Relaxed structures from a DFT study of these cases:
- an O vacancy with added 2 H near the interface of monoclinic HfO2(001) on amorphous SiO2
- an O vacancy near the interface of monoclinic HfO2(001) on amorphous SiO2

They can include metastable forms and reference structures, such as a clean host or a free molecule. Learned potentials proposed many of the starting structures, and made any amorphous part.

A periodic cell (H2Hf50O177Si39, charge -1, net moment 1 μB), relaxed in r2SCAN:
268
Lattice="11.4649 0 0 0.1224 11.5557 0 0 0 26.6217" pbc="T T T"
O 0.523 4.072 0.044
O 10.484 1.826 0.093
O 2.868 8.632 0.086
O 7.924 8.839 0.105
O 3.439 11.309 0.077
O 1.152 6.722 0.187
O 6.134 4.153 0.282
O 2.761 2.285 0.496
O 9.642 5.285 0.532
O 0.575 9.303 0.503
O 7.441 0.245 0.609
O 5.439 7.005 0.748
Hf 5.665 11.402 0.693
Hf 3.529 6.771 0.962
Hf 9.982 9.013 0.974
Hf 0.767 2.224 1.22
Hf 7.741 4.485 1.226
Hf 9.108 0.784 1.399
Hf 4.716 3.184 1.382
Hf 2.397 10.09 1.548
Hf 0.125 5.574 1.583
O 3.599 4.884 1.737
Hf 6.808 7.98 1.672
O 1.182 0.307 1.764
O 8.299 2.684 1.788
O 5.84 9.721 1.874
O 10.623 7.349 1.988
O 5.463 1.434 2.348
O 7.736 6.157 2.445
O 10.119 10.683 2.385
O 0.905 3.763 2.537
O 3.281 8.349 2.557
O 10.803 1.739 2.732
O 8.603 8.663 2.705
O 6.282 4.009 2.802
O 1.68 6.267 2.801
O 3.849 10.962 2.766
O 3.538 2.845 3.224
O 10.327 5.112 3.227
O 8.131 0.557 3.272
O 1.238 9.731 3.263
O 5.877 7.575 3.482
Hf 0.206 0 3.656
Hf 7.132 2.291 3.685
Hf 2.607 4.609 3.7
Hf 9.484 6.967 3.705
Hf 4.827 9.347 3.747
Hf 3.961 1.046 4.034
Hf 1.765 7.925 4.129
Hf 8.659 10.296 4.093
Hf 10.854 3.346 4.159
Hf 6.307 5.678 4.165
O 1.927 0.782 4.4
O 6.645 10.03 4.436
O 8.847 3.031 4.49
O 4.31 5.377 4.458
O 11.221 7.544 4.55
O 5.857 1.314 5.022
O 10.543 10.547 5.033
O 1.307 3.628 5.096
O 8.215 5.921 5.098
O 3.64 8.243 5.147
O 11.144 1.463 5.331
O 8.943 8.388 5.34
O 4.365 10.721 5.339
O 6.592 3.776 5.368
O 2.053 6.071 5.402
O 3.585 2.035 5.906
O 1.353 8.962 5.908
O 8.273 11.294 5.912
O 10.492 4.372 5.952
O 5.941 6.585 6.017
Hf 1.58 1.732 6.298
Hf 8.473 4.042 6.343
Hf 10.839 8.609 6.336
Hf 6.27 10.952 6.295
Hf 3.916 6.346 6.376
Hf 9.899 0.403 6.716
Hf 5.308 2.745 6.725
Hf 0.765 5.057 6.803
Hf 7.685 7.34 6.77
Hf 3.095 9.637 6.752
O 2.133 11.437 7.03
O 8.971 2.226 7.119
O 4.369 4.532 7.14
O 6.709 9.123 7.074
O 11.308 6.853 7.23
O 6.199 1.031 7.646
O 10.879 10.258 7.632
O 1.642 3.343 7.714
O 8.583 5.638 7.754
O 3.995 7.938 7.751
O 0.094 1.278 7.946
O 4.772 10.502 7.926
O 7.01 3.598 7.963
O 2.434 5.904 8.024
O 9.331 8.187 7.986
O 8.819 0.065 8.51
O 2.002 9.287 8.499
O 4.288 2.434 8.553
O 11.131 4.7 8.62
O 6.636 7.019 8.59
Hf 7.91 1.853 8.903
Hf 5.65 8.791 8.943
Hf 1.086 11.099 8.879
Hf 3.328 4.227 9.009
Hf 10.203 6.524 9.072
Hf 4.7 0.582 9.288
Hf 0.157 2.896 9.384
Hf 7.081 5.194 9.388
Hf 9.373 9.792 9.36
Hf 2.491 7.52 9.484
O 2.7 0.243 9.664
O 7.383 9.498 9.725
O 5.116 4.91 9.85
O 9.633 2.433 9.865
O 0.513 7.075 9.913
O 6.591 0.816 10.239
O 11.25 10.136 10.193
O 2.025 3.174 10.308
O 4.409 7.769 10.38
O 0.457 0.991 10.545
O 7.328 3.26 10.51
O 8.896 5.409 10.457
O 5.14 10.237 10.507
O 2.818 5.616 10.61
O 9.683 7.945 10.635
H 6.695 6.541 10.985
O 4.314 1.594 11.072
O 2.072 8.841 11.095
O 8.957 10.941 11.127
O 11.242 3.887 11.253
Hf 2.307 1.207 11.533
Hf 9.203 3.632 11.59
Hf 7.054 10.427 11.604
Hf 4.899 5.921 11.678
Hf 11.526 8.224 11.694
Hf 6.129 2.175 11.785
Hf 10.743 11.521 11.82
Hf 3.822 9.453 11.88
Hf 1.582 4.619 12.027
O 7.55 8.739 12.405
O 3.015 11.143 12.362
O 5.015 3.804 12.492
Hf 8.228 6.925 12.48
O 1.444 6.874 12.557
O 10.992 9.824 12.704
O 9.636 1.636 12.791
O 2.533 2.884 12.848
O 7.205 0.639 12.875
H 6.413 6.149 12.937
O 7.598 3.044 13.038
O 0.687 0.659 13.141
O 10.424 7.031 13.102
O 3.957 7.814 13.071
O 5.456 10.485 13.075
O 9.323 4.881 13.153
O 3.299 5.411 13.269
Si 3.994 3.077 13.539
O 4.758 1.561 13.623
Si 8.245 1.68 13.633
O 0.469 4.786 13.649
Si 2.71 6.895 13.572
Si 10.576 5.581 13.931
Si 5.019 0.01 14.234
O 1.574 9.816 14.268
O 8.194 6.96 14.475
Si 0.828 11.291 14.454
O 10.778 11.056 15.045
O 3.875 3.507 15.051
O 2.23 7.372 15.064
O 3.929 10.973 15.088
O 8.193 1.654 15.261
O 6.128 0.209 15.389
Si 1.565 8.774 15.523
O 10.429 5.43 15.553
O 1.531 0.402 15.707
O 8.907 9.215 15.689
Si 8.274 7.711 15.866
O 11.471 8.652 15.937
Si 10.349 9.835 16.03
Si 6.881 1.358 16.217
Si 2.891 11.08 16.3
O 5.984 2.707 16.426
Si 4.593 3.555 16.477
O 6.795 7.808 16.487
O 2.4 9.567 16.686
O 4.785 5.125 16.794
Si 10.316 5.894 17.09
O 9.117 6.973 17.069
O 3.515 2.933 17.504
O 10.349 10.43 17.522
O 3.413 0.274 17.572
O 0.239 6.579 17.57
O 7.212 0.77 17.691
O 4.575 7.692 17.68
Si 6.077 8.317 17.817
Si 4.236 6.121 17.945
O 6.297 9.907 17.865
O 10.067 4.73 18.247
O 2.667 5.943 18.185
Si 3.078 1.65 18.364
O 1.505 1.657 18.711
Si 7.041 11.074 18.703
Si 1.256 6.392 18.799
Si 10.092 10.612 19.089
O 6.644 7.742 19.241
O 5.036 5.648 19.268
O 8.483 10.662 19.343
O 10.718 0.405 19.563
O 1.412 7.768 19.616
O 3.989 1.708 19.684
Si 10.745 4.424 19.718
O 0.67 5.254 19.787
Si 0.404 1.486 19.89
O 10.781 9.389 19.91
O 5.977 11.377 19.883
O 11.078 2.878 20.004
Si 6.164 6.453 20.086
O 7.42 5.494 20.354
Si 0.77 8.948 20.486
O 1.835 10.181 20.46
Si 4.843 0.785 20.686
O 9.816 4.869 20.972
O 1.22 1.048 21.246
O 5.862 1.728 21.499
O 5.467 6.831 21.51
O 3.709 0.004 21.582
Si 8.347 5.028 21.59
Si 2.221 11.271 21.613
O 5.219 4.197 21.978
O 0.591 8.492 22.035
O 7.753 3.607 22.167
Si 6.25 3.01 22.376
Si 5.026 5.695 22.576
O 8.305 6.192 22.741
O 1.731 10.62 23.038
O 3.531 5.828 23.106
Si 0.758 9.337 23.405
O 6.047 2.476 23.9
O 5.993 5.802 23.87
O 10.775 9.806 23.928
Si 7.374 6.592 24.027
O 10.111 0.689 24.317
O 1.681 4.689 24.347
O 7.08 8.153 24.27
O 11.232 2.967 24.406
O 8.272 10.387 24.479
O 3.518 1.418 24.575
Si 3.194 5.173 24.561
O 1.333 8.399 24.587
O 10.673 5.477 24.751
Si 9.799 10.748 24.789
Si 4.79 2.423 24.897
O 4.111 3.879 24.917
Si 0.311 4.347 25.06
Si 11.082 1.593 25.196
Si 7.256 9.412 25.297
O 8.114 6.014 25.354
O 1.114 1.037 25.646
O 3.433 6.215 25.711
O 5.927 10.206 25.706
Si 9.672 6.204 25.787
Si 2.745 1.076 25.966
O 10.121 7.717 25.989
Si 1.369 8.208 26.189
O 5.201 1.823 26.362
O 9.966 10.751 26.404

A periodic cell (H2Hf50O177Si39, charge +2), relaxed in r2SCAN:
268
Lattice="11.4649 0 0 0.1224 11.5557 0 0 0 26.6217" pbc="T T T"
O 0.531 4.073 0.03
O 10.485 1.829 0.075
O 2.889 8.637 0.068
O 7.944 8.854 0.108
O 3.443 11.312 0.081
O 1.185 6.729 0.2
O 6.118 4.158 0.281
O 2.778 2.287 0.499
O 9.662 5.285 0.545
O 0.596 9.305 0.485
O 7.45 0.254 0.606
Hf 5.678 11.4 0.648
O 5.48 7.012 0.725
Hf 3.57 6.781 0.905
Hf 10.002 9.019 0.946
Hf 0.777 2.234 1.185
Hf 7.74 4.503 1.194
Hf 9.122 0.793 1.368
Hf 4.705 3.188 1.355
Hf 2.404 10.092 1.52
Hf 0.141 5.583 1.558
Hf 6.832 7.998 1.653
O 1.187 0.31 1.76
O 8.292 2.697 1.782
O 3.607 4.911 1.75
O 5.851 9.733 1.883
O 10.643 7.361 1.993
O 5.472 1.458 2.359
O 7.752 6.171 2.436
O 10.129 10.7 2.386
O 0.92 3.771 2.525
O 3.289 8.355 2.556
O 10.815 1.755 2.72
O 8.618 8.677 2.715
O 6.293 4.038 2.802
O 1.662 6.272 2.84
O 3.847 10.967 2.773
O 3.535 2.852 3.218
O 10.341 5.124 3.231
O 8.139 0.565 3.27
O 1.242 9.733 3.256
O 5.884 7.579 3.48
Hf 0.215 0.001 3.616
Hf 7.136 2.299 3.643
Hf 2.628 4.623 3.672
Hf 9.505 6.974 3.676
Hf 4.835 9.35 3.722
Hf 3.975 1.054 3.998
Hf 10.874 3.359 4.113
Hf 6.32 5.694 4.135
Hf 1.778 7.939 4.105
Hf 8.667 10.312 4.066
O 1.934 0.79 4.404
O 8.863 3.045 4.477
O 4.324 5.388 4.488
O 6.658 10.028 4.456
O 11.231 7.572 4.561
O 5.863 1.312 5.026
O 10.548 10.551 5.035
O 1.313 3.64 5.098
O 8.216 5.932 5.082
O 3.653 8.245 5.16
O 11.145 1.476 5.326
O 4.373 10.725 5.344
O 6.599 3.777 5.37
O 2.067 6.08 5.436
O 8.951 8.389 5.369
O 3.59 2.059 5.895
O 10.51 4.395 5.947
O 1.372 8.997 5.912
O 8.285 11.306 5.925
O 5.967 6.6 6.051
Hf 1.593 1.738 6.255
Hf 8.497 4.058 6.278
Hf 10.861 8.66 6.297
Hf 6.285 10.964 6.274
Hf 3.94 6.361 6.363
Hf 9.906 0.439 6.673
Hf 5.312 2.739 6.675
Hf 7.71 7.352 6.744
Hf 3.119 9.664 6.721
Hf 0.786 5.06 6.758
O 2.139 11.453 7.04
O 8.958 2.25 7.131
O 6.725 9.124 7.11
O 4.397 4.545 7.166
O 11.35 6.883 7.224
O 10.88 10.31 7.637
O 6.214 1.059 7.656
O 1.662 3.372 7.722
O 8.57 5.659 7.713
O 4.018 7.964 7.778
O 0.102 1.31 7.944
O 4.791 10.526 7.935
O 6.999 3.618 7.975
O 9.37 8.225 8.035
O 2.461 5.918 8.074
O 8.829 0.105 8.523
O 4.287 2.438 8.539
O 2.02 9.31 8.513
O 11.115 4.704 8.635
O 6.682 7.019 8.713
Hf 7.895 1.863 8.891
Hf 5.687 8.809 8.93
Hf 1.087 11.12 8.858
Hf 3.326 4.196 8.963
Hf 10.31 6.609 8.999
Hf 4.698 0.6 9.276
Hf 7.051 5.143 9.293
Hf 9.377 9.88 9.329
Hf 0.182 2.874 9.363
Hf 2.531 7.587 9.426
H 9.491 4.531 9.571
O 2.702 0.273 9.66
O 7.407 9.541 9.728
O 9.617 2.483 9.863
O 5.126 4.92 9.917
O 0.572 7.121 9.897
O 9.045 5.17 10.181
O 11.257 10.097 10.201
O 6.588 0.841 10.266
O 2.016 3.18 10.311
O 4.463 7.697 10.425
O 0.444 0.977 10.54
O 5.133 10.216 10.514
O 7.335 3.315 10.58
O 2.84 5.573 10.692
O 9.714 7.778 10.786
O 4.316 1.626 11.077
O 2.134 8.812 11.127
O 8.968 10.945 11.148
O 11.239 3.797 11.302
Hf 2.309 1.199 11.529
H 6.843 6.102 11.553
Hf 7.043 10.468 11.594
Hf 9.227 3.472 11.711
Hf 4.575 5.911 11.66
Hf 0.154 8.225 11.709
Hf 6.115 2.192 11.814
Hf 10.767 11.483 11.842
Hf 3.875 9.457 11.929
Hf 1.518 4.545 12.079
O 3.017 11.125 12.331
O 7.44 8.724 12.354
O 5.007 3.882 12.513
O 1.437 6.828 12.586
Hf 8.524 7.14 12.559
O 10.978 9.777 12.703
O 9.623 1.634 12.821
O 7.205 0.649 12.886
O 2.543 2.876 12.86
O 9.327 5.041 12.975
O 3.98 7.663 13.013
O 0.694 0.637 13.141
O 7.618 3.045 13.113
O 5.451 10.509 13.092
O 3.244 5.368 13.31
O 10.507 7.122 13.318
O 4.795 1.603 13.607
Si 3.997 3.101 13.576
Si 2.674 6.867 13.635
Si 8.228 1.653 13.706
O 0.409 4.742 13.682
Si 10.546 5.577 13.983
Si 5.03 0.048 14.261
O 1.575 9.819 14.277
O 8.094 6.968 14.459
Si 0.83 11.297 14.488
O 10.767 11.047 15.025
O 3.867 3.502 15.085
O 2.25 7.405 15.092
O 3.896 11.055 15.063
O 8.207 1.627 15.316
O 6.133 0.235 15.406
O 10.285 5.317 15.554
Si 1.584 8.816 15.573
O 8.941 9.166 15.592
O 1.51 0.418 15.735
Si 8.252 7.711 15.883
O 11.505 8.696 16.012
Si 10.335 9.839 16.04
Si 6.873 1.371 16.279
Si 2.905 11.139 16.329
O 5.995 2.737 16.419
Si 4.605 3.588 16.517
O 6.784 7.839 16.491
O 2.456 9.609 16.694
O 4.794 5.168 16.771
O 9.116 6.96 17.044
Si 10.273 5.832 17.105
O 0.242 6.477 17.481
O 10.22 10.446 17.507
O 3.446 0.345 17.568
O 3.543 2.985 17.557
O 7.177 0.791 17.745
O 4.576 7.716 17.691
Si 6.076 8.335 17.845
O 6.313 9.922 17.873
Si 4.242 6.143 17.955
O 2.67 5.959 18.16
O 10.014 4.709 18.274
Si 3.091 1.697 18.41
O 1.513 1.685 18.719
Si 1.238 6.368 18.754
Si 7.02 11.082 18.757
Si 10.059 10.628 19.098
O 6.663 7.739 19.243
O 5.056 5.651 19.258
O 8.461 10.694 19.399
O 10.728 0.409 19.511
O 1.339 7.764 19.54
O 3.99 1.725 19.73
Si 10.735 4.41 19.738
O 0.665 5.233 19.746
Si 0.4 1.485 19.89
O 10.758 9.396 19.885
O 5.931 11.353 19.909
O 11.062 2.867 20.02
Si 6.184 6.447 20.091
O 7.441 5.492 20.363
O 1.823 10.155 20.448
Si 0.742 8.935 20.459
Si 4.825 0.775 20.729
O 9.837 4.88 20.998
O 1.201 1.022 21.242
O 5.864 1.696 21.538
O 5.483 6.822 21.511
Si 8.361 5.015 21.605
Si 2.2 11.243 21.607
O 3.806 11.546 21.601
O 5.248 4.185 21.974
O 0.566 8.466 22.007
O 7.775 3.584 22.162
Si 6.273 2.995 22.379
Si 5.04 5.681 22.568
O 8.309 6.161 22.774
O 1.705 10.592 23.031
O 3.537 5.801 23.082
Si 0.744 9.301 23.381
O 6.073 2.49 23.917
O 5.98 5.794 23.885
O 10.768 9.764 23.938
Si 7.369 6.566 24.044
O 10.139 0.67 24.297
O 1.68 4.699 24.339
O 7.099 8.134 24.284
O 11.234 2.967 24.388
Si 3.2 5.158 24.535
O 8.275 10.395 24.48
O 3.537 1.405 24.57
O 1.334 8.366 24.568
O 10.667 5.473 24.749
Si 9.809 10.739 24.772
Si 4.803 2.42 24.886
O 4.1 3.863 24.936
Si 0.311 4.346 25.038
Si 11.088 1.592 25.173
Si 7.271 9.403 25.282
O 8.102 5.997 25.393
O 1.123 1.063 25.663
O 3.452 6.208 25.685
O 5.936 10.188 25.706
Si 9.67 6.193 25.788
Si 2.758 1.08 25.955
O 10.128 7.704 26.003
Si 1.388 8.205 26.165
O 5.208 1.815 26.363
O 9.974 10.758 26.398

A periodic cell (H2Hf50O177Si39, charge +4), relaxed in r2SCAN:
268
Lattice="11.4649 0 0 0.1224 11.5557 0 0 0 26.6217" pbc="T T T"
O 10.479 1.852 0.04
O 0.523 4.095 0.007
O 2.899 8.655 0.044
O 7.949 8.877 0.096
O 3.441 11.331 0.064
O 1.205 6.746 0.194
O 6.103 4.17 0.279
O 2.777 2.303 0.482
O 0.606 9.322 0.456
O 7.447 0.289 0.578
O 9.663 5.308 0.554
Hf 5.682 11.413 0.589
O 5.516 7.009 0.728
Hf 3.597 6.804 0.853
Hf 10.01 9.045 0.908
Hf 0.772 2.268 1.142
Hf 7.726 4.545 1.18
Hf 9.122 0.826 1.323
Hf 4.686 3.204 1.323
Hf 0.143 5.612 1.527
Hf 2.406 10.114 1.484
Hf 6.845 8.036 1.643
O 1.182 0.334 1.733
O 3.597 4.941 1.732
O 8.289 2.74 1.775
O 5.85 9.76 1.869
O 10.647 7.392 1.99
O 5.476 1.501 2.36
O 10.126 10.741 2.363
O 0.921 3.805 2.501
O 7.77 6.201 2.471
O 3.296 8.386 2.543
O 10.813 1.795 2.691
O 8.625 8.713 2.705
O 6.3 4.088 2.807
O 1.647 6.306 2.837
O 3.84 10.998 2.766
O 8.132 0.602 3.24
O 3.528 2.881 3.205
O 10.34 5.157 3.232
O 1.235 9.76 3.227
O 5.9 7.618 3.485
Hf 0.213 0.026 3.559
Hf 7.127 2.329 3.603
Hf 2.642 4.664 3.629
Hf 9.515 7.007 3.652
Hf 4.837 9.383 3.697
Hf 3.979 1.084 3.969
Hf 8.662 10.356 4.026
Hf 10.88 3.391 4.07
Hf 6.338 5.737 4.136
Hf 1.786 7.975 4.069
O 1.932 0.815 4.385
O 8.861 3.071 4.497
O 4.342 5.435 4.473
O 11.234 7.623 4.545
O 6.657 10.07 4.452
O 5.86 1.351 5.024
O 10.541 10.586 5.009
O 1.307 3.677 5.07
O 8.246 5.969 5.172
O 3.658 8.279 5.154
O 11.14 1.518 5.297
O 4.375 10.761 5.341
O 6.602 3.821 5.385
O 2.081 6.117 5.406
O 8.937 8.432 5.37
O 3.585 2.093 5.889
O 10.507 4.45 5.933
O 1.382 9.052 5.894
O 8.282 11.377 5.89
O 5.989 6.646 6.067
Hf 1.592 1.75 6.203
Hf 8.512 4.087 6.245
Hf 10.867 8.728 6.244
Hf 6.289 11.024 6.243
Hf 3.956 6.412 6.329
Hf 9.907 0.493 6.619
Hf 5.299 2.79 6.654
Hf 0.798 5.1 6.673
Hf 3.126 9.703 6.7
Hf 7.731 7.414 6.762
O 2.136 11.485 7.034
O 4.35 4.581 7.145
O 6.759 9.166 7.121
O 8.986 2.321 7.153
O 11.389 6.935 7.166
O 10.867 10.378 7.598
O 6.213 1.127 7.658
O 1.638 3.407 7.679
O 4.036 8.007 7.78
O 0.095 1.343 7.927
O 4.817 10.572 7.935
O 6.97 3.691 8.004
O 8.649 5.657 7.961
O 2.438 5.981 8.043
O 9.39 8.252 8.032
O 8.778 0.162 8.456
O 2.043 9.352 8.522
O 4.284 2.504 8.553
O 11.144 4.732 8.633
O 6.6 7.002 8.71
Hf 1.085 11.146 8.835
Hf 7.906 1.932 8.864
Hf 3.16 4.207 8.853
Hf 10.417 6.602 8.905
Hf 5.683 8.86 8.915
Hf 9.354 9.977 9.233
Hf 4.714 0.656 9.267
Hf 0.125 2.888 9.336
Hf 7.127 5.211 9.296
Hf 2.562 7.632 9.416
O 2.72 0.315 9.636
O 7.432 9.504 9.739
O 9.623 2.431 9.911
O 5.123 4.769 9.883
O 0.639 7.142 9.867
H 5.208 3.828 10.107
O 11.213 10.06 10.135
O 6.634 0.937 10.271
O 1.969 3.17 10.285
O 4.503 7.68 10.448
O 0.438 0.939 10.532
O 5.155 10.229 10.52
O 7.479 3.497 10.64
O 2.898 5.541 10.677
O 9.731 7.292 10.809
O 4.356 1.679 11.067
O 8.973 10.985 11.09
O 2.14 8.772 11.166
O 11.234 3.839 11.267
Hf 2.31 1.201 11.499
O 6.868 5.95 11.63
Hf 7.078 10.429 11.605
Hf 4.56 5.974 11.736
Hf 0.155 8.053 11.716
Hf 9.351 3.282 11.792
Hf 10.794 11.358 11.824
Hf 6.171 2.139 11.88
Hf 3.881 9.467 11.945
Hf 1.544 4.518 12.075
H 6.983 5.088 12.076
O 3.059 11.146 12.3
O 7.57 8.748 12.389
O 5.064 3.884 12.503
O 1.463 6.738 12.605
Hf 8.543 7.095 12.649
O 10.92 9.616 12.628
O 2.59 2.865 12.83
O 7.247 0.585 12.912
O 9.667 1.544 12.891
O 9.347 4.965 12.919
O 3.973 7.64 13.028
O 0.704 0.546 13.108
O 5.47 10.477 13.105
O 7.664 2.966 13.158
O 3.285 5.348 13.333
O 10.534 7.032 13.39
O 4.864 1.593 13.575
Si 4.039 3.088 13.568
O 0.411 4.637 13.664
Si 2.68 6.832 13.684
Si 8.258 1.569 13.779
Si 10.55 5.472 14.002
Si 5.05 0.027 14.273
O 1.573 9.762 14.261
O 8.072 6.83 14.511
Si 0.826 11.241 14.484
O 10.746 10.966 14.952
O 3.862 11.109 15.02
O 3.893 3.455 15.077
O 2.25 7.37 15.121
O 6.136 0.218 15.424
O 8.231 1.56 15.376
O 8.977 9.05 15.537
O 10.277 5.191 15.559
Si 1.601 8.798 15.597
O 1.468 0.368 15.741
Si 8.265 7.623 15.913
Si 10.324 9.787 16.024
O 11.537 8.69 16.064
Si 6.871 1.347 16.328
Si 2.906 11.145 16.325
O 6.017 2.728 16.409
Si 4.625 3.579 16.523
O 6.806 7.813 16.511
O 4.799 5.164 16.736
O 2.514 9.597 16.671
Si 10.293 5.736 17.116
O 9.145 6.875 17.051
O 0.272 6.379 17.446
O 3.457 0.358 17.544
O 10.145 10.442 17.459
O 3.568 2.983 17.565
O 4.591 7.701 17.691
O 7.15 0.781 17.792
Si 6.089 8.322 17.859
O 6.325 9.909 17.87
Si 4.268 6.125 17.951
O 2.699 5.928 18.164
O 10.027 4.638 18.294
Si 3.107 1.696 18.421
O 1.53 1.688 18.717
Si 1.253 6.315 18.743
Si 7.02 11.051 18.79
Si 10.058 10.612 19.067
O 5.112 5.62 19.227
O 6.687 7.731 19.248
O 10.752 0.385 19.447
O 8.47 10.677 19.412
O 1.325 7.724 19.507
O 4.016 1.695 19.729
O 0.687 5.185 19.741
Si 10.754 4.367 19.764
O 10.773 9.374 19.823
Si 0.411 1.455 19.88
O 5.93 11.299 19.941
O 11.067 2.826 20.054
Si 6.218 6.427 20.084
O 7.48 5.485 20.369
Si 0.743 8.903 20.426
O 1.84 10.109 20.431
Si 4.833 0.743 20.745
O 9.867 4.863 21.021
O 1.202 0.973 21.225
O 5.875 1.666 21.55
O 5.496 6.803 21.492
Si 8.386 4.995 21.614
Si 2.207 11.202 21.591
O 3.807 11.52 21.607
O 5.265 4.167 21.956
O 0.539 8.448 21.978
O 7.793 3.562 22.157
Si 6.289 2.978 22.366
Si 5.05 5.662 22.544
O 8.322 6.13 22.797
O 3.543 5.781 23.048
O 1.705 10.559 23.016
Si 0.734 9.277 23.352
O 6.08 2.5 23.916
O 5.972 5.785 23.877
O 10.769 9.752 23.933
Si 7.363 6.548 24.043
O 10.147 0.675 24.263
O 1.674 4.739 24.332
O 7.109 8.121 24.279
O 11.241 2.984 24.357
O 3.538 1.412 24.549
Si 3.205 5.167 24.506
O 1.328 8.342 24.543
O 8.276 10.401 24.46
O 10.646 5.482 24.74
Si 9.813 10.747 24.74
Si 4.801 2.431 24.864
O 4.086 3.868 24.944
Si 0.304 4.365 25.009
Si 11.087 1.608 25.134
Si 7.28 9.401 25.253
O 8.081 5.994 25.418
O 3.477 6.229 25.649
O 1.12 1.091 25.652
O 5.941 10.185 25.684
Si 9.656 6.198 25.781
Si 2.756 1.098 25.93
O 10.124 7.707 26.002
Si 1.398 8.216 26.136
O 5.199 1.823 26.349
O 9.971 10.781 26.375
